Relaxed structures: P42/mnm IrO2(100) on F-43m CdSe(110)

2 cells of IrO2(100) on 1 of CdSe(110), with [010] along [1-10]; the film is strained by −3.3% and −3.3% in the plane and +4.3% along its normal. The learned potential PET-MAD placed the film on the substrate, for up to three pairs of terminations. DFT then relaxed up to 6 Å on each side of the interface, with the rest of the substrate held and the rest of the film rigid, and the same atoms of each slab alone.

The interface (11 Cd, 12 Ir, 24 O and 11 Se atoms), relaxed in r2SCAN+rVV10:
58
Lattice="4.3211 0 0 0 6.1109 0 0 0 50.4" pbc="T T F"
Se 2.166 1.693 6.713
Cd 0.005 0.479 7.445
Cd 2.165 3.071 8.938
Se 0.004 4.598 9.108
Se 2.165 1.574 11.175
Cd 0.005 0.041 11.264
Cd 2.161 3.055 13.37
Se 0 4.583 13.37
Cd 0 0 15.53
Se 2.161 1.528 15.53
Cd 2.161 3.055 17.691
Se 0 4.583 17.691
Cd 0 0 19.852
Se 2.161 1.528 19.852
Cd 2.161 3.055 22.012
Se 0 4.583 22.012
Cd 0.005 0.095 24.08
Se 2.16 1.595 24.238
Se 4.235 4.542 26.146
Cd 2.042 3.089 26.502
Cd 0.291 0.104 28.027
Se 2.457 1.549 28.56
O 0.563 3.305 30.029
O 0.344 0.118 30.203
Ir 1.39 1.701 30.83
Ir 1.32 4.732 31.013
O 2.292 0.163 31.747
O 2.358 3.211 31.713
O 0.183 1.714 32.453
O 0.19 4.771 32.542
Ir 3.515 0.195 33.249
Ir 3.527 3.223 33.259
O 2.599 1.713 34.106
O 2.595 4.765 34.102
O 0.436 0.191 34.768
O 0.436 3.241 34.773
Ir 1.353 1.715 35.613
Ir 1.353 4.771 35.61
O 2.259 0.189 36.468
O 2.259 3.244 36.468
O 0.098 1.717 37.099
O 0.098 4.772 37.099
Ir 3.517 0.193 37.951
Ir 3.517 3.248 37.951
O 2.604 1.72 38.797
O 2.604 4.776 38.797
O 0.441 0.192 39.447
O 0.441 3.248 39.447
Ir 1.361 1.72 40.3
Ir 1.361 4.776 40.3
O 2.334 0.193 41.095
O 2.334 3.249 41.095
O 0.112 1.719 41.793
O 0.112 4.774 41.793
Ir 3.475 0.192 42.652
Ir 3.475 3.248 42.652
O 2.929 1.72 43.684
O 2.929 4.775 43.684

The strained slab of P42/mnm IrO2(100) alone (12 Ir and 24 O atoms), relaxed in r2SCAN+rVV10:
36
Lattice="4.3211 0 0 0 6.1109 0 0 0 26.88" pbc="T T F"
O 0.624 0.187 6.642
O 0.624 3.242 6.643
Ir 1.33 1.714 7.564
Ir 1.329 4.77 7.564
O 2.336 0.186 8.369
O 2.336 3.242 8.369
O 0.234 1.714 9.183
O 0.234 4.77 9.182
Ir 3.518 0.186 9.907
Ir 3.519 3.242 9.906
O 2.592 1.714 10.757
O 2.592 4.769 10.757
O 0.437 0.187 11.436
O 0.437 3.242 11.436
Ir 1.361 1.714 12.271
Ir 1.361 4.77 12.271
O 2.266 0.186 13.126
O 2.266 3.242 13.126
O 0.106 1.715 13.756
O 0.106 4.77 13.756
Ir 3.525 0.191 14.608
Ir 3.525 3.246 14.608
O 2.612 1.718 15.455
O 2.612 4.774 15.455
O 0.449 0.19 16.105
O 0.449 3.245 16.105
Ir 1.368 1.718 16.958
Ir 1.368 4.774 16.958
O 2.341 0.191 17.753
O 2.341 3.247 17.753
O 0.119 1.717 18.451
O 0.119 4.772 18.451
Ir 3.483 0.19 19.31
Ir 3.483 3.245 19.31
O 2.937 1.718 20.342
O 2.937 4.773 20.342
